Relaxed structures from a DFT study of HfBr4 adsorbed on α-cristobalite SiO2(101) with 4.9 single silanols per nm²

They can include metastable forms and reference structures, such as a clean host or a free molecule. Learned potentials proposed many of the starting structures, and made any amorphous part.

A slab (Br4H16HfO64Si32), relaxed in r2SCAN+rVV10 with the first 40 atoms held:
117
Lattice="12.8567 0 0 -2.0524 12.6918 0 0 0 29" pbc="T T F"
H 7.08 2.814 5
H 3.353 5.987 5
H -0.375 9.16 5
H 8.755 12.333 5
H 1.73 0.184 5.474
H 10.859 3.357 5.474
H 7.132 6.53 5.474
H 3.405 9.703 5.474
O 5.86 1.102 6.332
O 2.133 4.275 6.332
O 11.262 7.448 6.332
O 7.535 10.621 6.332
Si 6.589 2.542 6.355
Si 2.862 5.715 6.355
Si -0.866 8.888 6.355
Si 8.264 12.061 6.355
Si 2.254 0.294 6.843
O 9.267 0.518 6.773
Si 11.383 3.467 6.843
O 5.539 3.691 6.773
Si 7.656 6.64 6.843
O 1.812 6.864 6.773
Si 3.929 9.813 6.843
O 10.941 10.037 6.773
O 0 2.816 6.898
O 9.129 5.989 6.898
O 5.402 9.162 6.898
O 1.675 12.335 6.898
Si 5.232 0.017 7.345
O 2.383 1.84 7.29
Si 1.505 3.19 7.345
O 11.512 5.013 7.29
Si 10.634 6.363 7.345
O 7.785 8.186 7.29
Si 6.907 9.536 7.345
O 4.058 11.358 7.29
O 7.806 2.577 7.414
O 4.078 5.75 7.414
O 0.351 8.923 7.414
O 9.48 12.096 7.414
Si 1.647 8.065 7.848
Si 10.782 11.239 7.849
Si 9.104 1.716 7.862
O 10.407 2.67 7.866
Si 5.377 4.893 7.858
O 6.682 5.844 7.864
O 2.953 9.018 7.866
O -0.773 12.196 7.863
O 5.222 0.668 8.822
O 1.519 3.837 8.817
O 10.636 6.988 8.832
O 6.989 10.177 8.819
O 1.418 7.497 9.34
O 10.622 10.66 9.349
O 8.909 1.141 9.367
O 5.173 4.357 9.37
O 5.563 8.43 10.148
O 0.062 2.168 10.232
Si 6.332 9.853 10.247
O 1.738 11.684 10.248
Si 4.583 0.408 10.276
Si 0.848 3.586 10.257
O 9.267 5.283 10.294
Si 10.004 6.729 10.293
O -0.161 4.794 10.604
O 8.968 7.919 10.646
O 5.26 11.022 10.571
O 3.597 1.605 10.693
Si 9.386 1.301 10.912
Si 5.656 4.54 10.909
Si 1.933 7.681 10.861
Si 11.072 10.88 10.887
O 3.413 7.06 11.011
O 10.875 0.726 11.13
O 7.127 3.922 11.105
O 2.075 9.255 11.236
O -0.313 10.262 11.181
O 5.791 0.331 11.344
O 9.449 2.851 11.347
Si 4.942 7.477 11.302
O -1.644 12.445 11.257
Si 12.418 1.127 11.378
O 2.017 3.601 11.366
Si 8.67 4.266 11.418
O 5.765 6.094 11.351
O 11.188 6.795 11.389
O 7.442 9.873 11.412
Si 1.24 10.618 11.353
Si 5.035 12.154 11.693
O 8.371 0.419 11.839
Si 3.331 2.771 11.8
Si -0.37 5.913 11.762
O 0.918 6.896 11.836
Si 8.794 9.053 11.801
O 10.018 10.11 11.821
O 4.612 3.751 11.858
O 5.114 8.364 12.664
O -0.219 1.806 12.837
O 1.562 11.319 12.836
O 8.811 4.955 12.88
H 4.917 10.284 12.936
O 4.65 11.227 13.058
H 0.674 1.766 13.208
O 2.908 2.147 13.233
O -0.718 5.207 13.18
H 9.697 5.014 13.26
O 8.71 8.408 13.272
H -0.314 4.358 13.386
H 8.301 7.546 13.38
H 4.511 8.185 13.409
H 0.78 11.534 13.373
H 3.615 1.809 13.808
Br 5.801 1.218 14.396
Br 2.725 8.881 14.625
Hf 3.146 11.431 14.732
Br 0.937 11.98 15.814
Br 4.676 11.178 16.639

A slab (Br4H16HfO64Si32), relaxed in r2SCAN+rVV10 with the first 40 atoms held:
117
Lattice="12.8567 0 0 -2.0524 12.6918 0 0 0 29" pbc="T T F"
H 7.08 2.814 5
H 3.353 5.987 5
H -0.375 9.16 5
H 8.755 12.333 5
H 1.73 0.184 5.474
H 10.859 3.357 5.474
H 7.132 6.53 5.474
H 3.405 9.703 5.474
O 5.86 1.102 6.332
O 2.133 4.275 6.332
O 11.262 7.448 6.332
O 7.535 10.621 6.332
Si 6.589 2.542 6.355
Si 2.862 5.715 6.355
Si -0.866 8.888 6.355
Si 8.264 12.061 6.355
Si 2.254 0.294 6.843
O 9.267 0.518 6.773
Si 11.383 3.467 6.843
O 5.539 3.691 6.773
Si 7.656 6.64 6.843
O 1.812 6.864 6.773
Si 3.929 9.813 6.843
O 10.941 10.037 6.773
O 0 2.816 6.898
O 9.129 5.989 6.898
O 5.402 9.162 6.898
O 1.675 12.335 6.898
Si 5.232 0.017 7.345
O 2.383 1.84 7.29
Si 1.505 3.19 7.345
O 11.512 5.013 7.29
Si 10.634 6.363 7.345
O 7.785 8.186 7.29
Si 6.907 9.536 7.345
O 4.058 11.358 7.29
O 7.806 2.577 7.414
O 4.078 5.75 7.414
O 0.351 8.923 7.414
O 9.48 12.096 7.414
Si 9.107 1.719 7.852
O 10.408 2.675 7.865
Si 5.379 4.895 7.856
O 6.682 5.848 7.862
Si 1.649 8.066 7.853
O 2.953 9.02 7.864
Si 10.776 11.236 7.851
O -0.775 12.188 7.865
O 5.228 0.631 8.84
O 1.528 3.82 8.829
O 10.662 7.002 8.823
O 6.954 10.191 8.814
O 10.541 10.651 9.337
O 8.921 1.148 9.354
O 5.198 4.354 9.368
O 1.454 7.5 9.353
O 9.251 5.3 10.237
O 5.504 8.475 10.164
Si 6.284 9.893 10.24
Si 4.575 0.393 10.297
O 0.116 2.127 10.255
Si 0.875 3.558 10.278
Si 10.007 6.734 10.268
O 1.698 11.693 10.292
O -0.155 4.755 10.62
O 8.967 7.919 10.61
O 5.233 11.074 10.585
O 3.614 1.631 10.669
Si 9.422 1.335 10.884
Si 5.686 4.555 10.903
Si 1.937 7.692 10.887
Si 11.05 10.818 10.864
O -0.342 10.165 11.024
O 10.893 0.726 11.11
O 7.156 3.938 11.129
O 3.422 7.097 11.096
O 9.51 2.889 11.301
O 5.8 6.117 11.317
Si 4.96 7.492 11.341
O 2.046 9.251 11.302
O -1.654 12.377 11.259
O 5.773 0.362 11.389
Si 12.445 1.076 11.381
O 2.036 3.595 11.402
Si 8.706 4.286 11.387
O 11.173 6.766 11.387
O 7.424 9.912 11.381
Si 1.17 10.609 11.381
Si 5.057 12.226 11.698
O 8.38 0.508 11.816
Si 3.372 2.774 11.796
Si -0.373 5.893 11.755
O 0.91 6.877 11.833
Si 8.74 9.045 11.757
O 10.01 10.041 11.832
O 4.64 3.775 11.852
O 8.926 4.991 12.839
O 5.146 8.302 12.754
O 1.316 11.313 12.83
O -0.202 1.739 12.85
H 4.839 10.418 13.015
O 4.86 11.39 13.133
H 0.675 1.64 13.244
O 3.029 2.134 13.245
H 9.817 4.925 13.209
O -0.736 5.203 13.183
H 6.013 8.228 13.179
O 8.381 8.326 13.17
H 8.725 7.439 13.323
H -0.284 4.388 13.422
H 1.651 10.807 13.581
H 3.715 1.631 13.698
Br 6.321 1.486 14.526
Br 7.257 11.203 15.226
Br 3.202 10.041 15.423
Hf 4.89 11.902 15.371
Br 4.795 12.441 17.777

A slab (Br4H16HfO64Si32), relaxed in r2SCAN+rVV10 with the first 40 atoms held:
117
Lattice="12.8567 0 0 -2.0524 12.6918 0 0 0 29" pbc="T T F"
H 7.08 2.814 5
H 3.353 5.987 5
H -0.375 9.16 5
H 8.755 12.333 5
H 1.73 0.184 5.474
H 10.859 3.357 5.474
H 7.132 6.53 5.474
H 3.405 9.703 5.474
O 5.86 1.102 6.332
O 2.133 4.275 6.332
O 11.262 7.448 6.332
O 7.535 10.621 6.332
Si 6.589 2.542 6.355
Si 2.862 5.715 6.355
Si -0.866 8.888 6.355
Si 8.264 12.061 6.355
Si 2.254 0.294 6.843
O 9.267 0.518 6.773
Si 11.383 3.467 6.843
O 5.539 3.691 6.773
Si 7.656 6.64 6.843
O 1.812 6.864 6.773
Si 3.929 9.813 6.843
O 10.941 10.037 6.773
O 0 2.816 6.898
O 9.129 5.989 6.898
O 5.402 9.162 6.898
O 1.675 12.335 6.898
Si 5.232 0.017 7.345
O 2.383 1.84 7.29
Si 1.505 3.19 7.345
O 11.512 5.013 7.29
Si 10.634 6.363 7.345
O 7.785 8.186 7.29
Si 6.907 9.536 7.345
O 4.058 11.358 7.29
O 7.806 2.577 7.414
O 4.078 5.75 7.414
O 0.351 8.923 7.414
O 9.48 12.096 7.414
Si 9.103 1.72 7.843
Si 10.774 11.24 7.846
O 10.408 2.672 7.863
Si 5.378 4.892 7.855
O 6.679 5.851 7.861
Si 1.649 8.063 7.856
O 2.954 9.016 7.864
O -0.772 12.182 7.871
O 5.277 0.626 8.84
O 1.57 3.815 8.827
O 10.649 7.012 8.826
O 6.953 10.17 8.826
O 8.883 1.127 9.322
O 5.206 4.325 9.354
O 1.434 7.507 9.357
O 10.526 10.688 9.358
O 0.147 2.128 10.234
O 5.518 8.488 10.243
Si 4.663 0.353 10.307
Si 0.947 3.536 10.286
O 9.256 5.318 10.26
Si 10.068 6.709 10.296
Si 6.287 9.906 10.264
O 1.86 11.608 10.277
O -0.096 4.718 10.621
O 5.294 11.11 10.633
O 3.631 1.54 10.661
O 9.067 7.927 10.715
Si 9.447 1.324 10.824
Si -1.717 10.902 10.834
O 10.916 0.662 10.934
Si 5.714 4.503 10.885
Si 1.961 7.64 10.885
O -0.282 10.206 10.938
O 3.45 7.04 11.012
O 7.192 3.882 11.076
O 9.595 2.884 11.205
Si 12.417 1.103 11.336
O 5.832 6.068 11.29
O -1.609 12.431 11.302
O 5.821 0.355 11.434
O 2.106 3.533 11.404
Si 8.734 4.242 11.37
O 11.252 6.719 11.38
Si 4.975 7.429 11.357
O 2.052 9.188 11.355
O 7.483 9.893 11.372
Si 1.24 10.583 11.363
Si 8.833 9.132 11.727
O 8.424 0.569 11.812
Si 3.431 2.682 11.803
O 4.681 3.712 11.831
Si -0.313 5.829 11.778
O 0.981 6.794 11.846
Si 5.12 12.241 11.792
O 10.115 10.141 11.901
O 12.525 1.846 12.773
O 5.214 8.058 12.837
O 1.334 11.359 12.783
O 8.905 4.873 12.851
H 4.83 8.917 13.048
H 9.799 4.924 13.213
O -0.68 5.105 13.183
O 4.974 11.498 13.225
H 3.313 1.052 13.319
O 3.236 2.01 13.255
H -0.332 4.216 13.323
O 8.83 8.675 13.329
H -0.196 1.293 13.555
H 0.906 10.961 13.551
H 8.071 8.224 13.721
H 5.747 11.552 13.802
Br -0.696 8.647 14.053
Br 8.241 11.811 14.126
Hf 10.171 10.152 14.443
Br -1.176 12.114 14.966
Br 9.455 9.24 16.603

A slab (Br4H16HfO64Si32), relaxed in r2SCAN+rVV10 with the first 40 atoms held:
117
Lattice="12.8567 0 0 -2.0524 12.6918 0 0 0 29" pbc="T T F"
H 7.08 2.814 5
H 3.353 5.987 5
H -0.375 9.16 5
H 8.755 12.333 5
H 1.73 0.184 5.474
H 10.859 3.357 5.474
H 7.132 6.53 5.474
H 3.405 9.703 5.474
O 5.86 1.102 6.332
O 2.133 4.275 6.332
O 11.262 7.448 6.332
O 7.535 10.621 6.332
Si 6.589 2.542 6.355
Si 2.862 5.715 6.355
Si -0.866 8.888 6.355
Si 8.264 12.061 6.355
Si 2.254 0.294 6.843
O 9.267 0.518 6.773
Si 11.383 3.467 6.843
O 5.539 3.691 6.773
Si 7.656 6.64 6.843
O 1.812 6.864 6.773
Si 3.929 9.813 6.843
O 10.941 10.037 6.773
O 0 2.816 6.898
O 9.129 5.989 6.898
O 5.402 9.162 6.898
O 1.675 12.335 6.898
Si 5.232 0.017 7.345
O 2.383 1.84 7.29
Si 1.505 3.19 7.345
O 11.512 5.013 7.29
Si 10.634 6.363 7.345
O 7.785 8.186 7.29
Si 6.907 9.536 7.345
O 4.058 11.358 7.29
O 7.806 2.577 7.414
O 4.078 5.75 7.414
O 0.351 8.923 7.414
O 9.48 12.096 7.414
Si 1.655 8.067 7.847
Si 9.103 1.715 7.862
O 10.407 2.671 7.867
Si 5.374 4.893 7.853
O 6.683 5.841 7.864
O 2.952 9.028 7.861
Si 10.78 11.237 7.851
O -0.776 12.194 7.863
O 5.229 0.683 8.815
O 1.492 3.82 8.828
O 10.652 6.959 8.845
O 6.982 10.211 8.802
O 1.498 7.501 9.349
O 10.605 10.641 9.344
O 8.899 1.146 9.368
O 5.14 4.345 9.353
O 5.598 8.424 10.108
Si 6.319 9.87 10.22
O 1.675 11.741 10.206
Si 4.57 0.435 10.262
O 0.057 2.199 10.326
Si 0.85 3.613 10.294
O 9.266 5.283 10.338
Si 10.031 6.712 10.314
O -0.126 4.848 10.645
O 8.999 7.915 10.638
O 5.222 11.002 10.569
O 3.611 1.651 10.682
Si 9.374 1.274 10.916
Si 5.672 4.518 10.873
Si 2.007 7.751 10.867
Si 11.068 10.861 10.879
O 7.132 3.855 10.999
O 10.862 0.695 11.113
O 3.487 7.161 11.107
O 2.117 9.339 11.183
O -0.315 10.248 11.16
O -1.656 12.428 11.231
O 5.766 0.313 11.339
O 5.835 6.073 11.292
Si 5.049 7.477 11.313
Si 1.227 10.663 11.32
Si 12.397 1.103 11.411
O 9.434 2.816 11.392
O 2.045 3.644 11.377
Si 8.65 4.228 11.405
O 11.197 6.788 11.429
O 7.457 9.926 11.361
Si 5.005 12.134 11.696
O 8.353 0.386 11.832
Si 3.35 2.8 11.806
Si -0.305 5.982 11.798
O 0.962 6.992 11.825
Si 8.769 9.065 11.756
O 10.033 10.07 11.834
O 4.64 3.773 11.866
O 5.329 8.304 12.697
O 1.537 11.375 12.797
O 12.553 1.67 12.915
O 8.77 4.955 12.854
H 4.856 10.262 12.965
H 6.208 8.205 13.094
O 4.621 11.214 13.063
O 2.936 2.171 13.237
O 8.385 8.392 13.186
H 0.586 1.79 13.27
O -0.531 5.347 13.264
H 0.757 11.662 13.302
H 8.848 7.591 13.451
H 8.94 4.409 13.625
H 3.649 1.826 13.802
H 0.235 5.087 13.78
Br 5.814 1.208 14.384
Br 2.707 8.917 14.523
Hf 3.087 11.408 14.727
Br 0.873 12.041 15.763
Br 4.569 11.171 16.68
